Relaxed structures: P-3m1 CaZn2As2(0001) on R-3m Sb2Te3(0001)

1 cell of CaZn2As2(0001) on 1 of Sb2Te3(0001), with [1-210] along [1-210]; the film is strained by +3.6% and +3.6% in the plane and −1.9% along its normal. The learned potential PET-MAD placed the film on the substrate, for up to three pairs of terminations. DFT then relaxed up to 6 Å on each side of the interface, with the rest of the substrate held and the rest of the film rigid, and the same atoms of each slab alone.

The interface (8 As, 4 Ca, 6 Sb, 9 Te and 8 Zn atoms), relaxed in r2SCAN+rVV10:
35
Lattice="4.2821 0 0 -2.141 3.7084 0 0 0 69.12" pbc="T T F"
Te 0.005 0 6.595
Sb 2.145 1.239 8.287
Te 0.002 2.474 10.259
Sb 0 0 12.226
Te 2.141 1.236 13.927
Te 0 2.472 16.956
Sb 0 0 18.657
Te 2.141 1.236 20.631
Sb 0 2.472 22.605
Te 0 0 24.306
Te 2.141 1.236 27.335
Sb 0 2.472 29.036
Te -2.139 3.708 31.019
Sb 2.141 1.236 32.984
Te -0.011 2.478 34.691
Zn 0.002 2.475 37.526
As 0.006 0 37.985
Ca 2.143 1.238 39.834
As 0.002 2.474 41.599
Zn 0.005 0 42.33
Zn 0.005 2.474 44.15
As 0.005 0.001 44.886
Ca 2.146 1.237 46.654
As 0.004 2.473 48.422
Zn 0.005 0 49.158
Zn 0.005 2.474 50.978
As 0.005 0.001 51.714
Ca 2.146 1.237 53.483
As 0.004 2.473 55.251
Zn 0.005 0 55.987
Zn 0.005 2.474 57.807
As 0.004 0 58.532
Ca 2.143 1.242 60.296
As 0.002 2.469 62.199
Zn 0.004 0.001 62.531

The strained slab of P-3m1 CaZn2As2(0001) alone (8 As, 4 Ca and 8 Zn atoms), relaxed in r2SCAN+rVV10:
20
Lattice="4.2821 0 0 -2.141 3.7084 0 0 0 38.4" pbc="T T F"
Zn 0.004 2.474 6.738
As 0.001 0.001 7.063
Ca 2.147 1.236 8.97
As 0.006 2.47 10.734
Zn -2.133 3.707 11.461
Zn 0.009 2.471 13.281
As -2.133 3.707 14.017
Ca 2.15 1.235 15.785
As 0.008 2.471 17.553
Zn -2.133 3.707 18.289
Zn 0.009 2.471 20.109
As -2.133 3.707 20.846
Ca 2.15 1.235 22.613
As 0.008 2.471 24.381
Zn -2.133 3.707 25.118
Zn 0.009 2.471 26.938
As -2.133 3.706 27.663
Ca 2.146 1.24 29.427
As 0.006 2.467 31.33
Zn -2.133 3.707 31.662
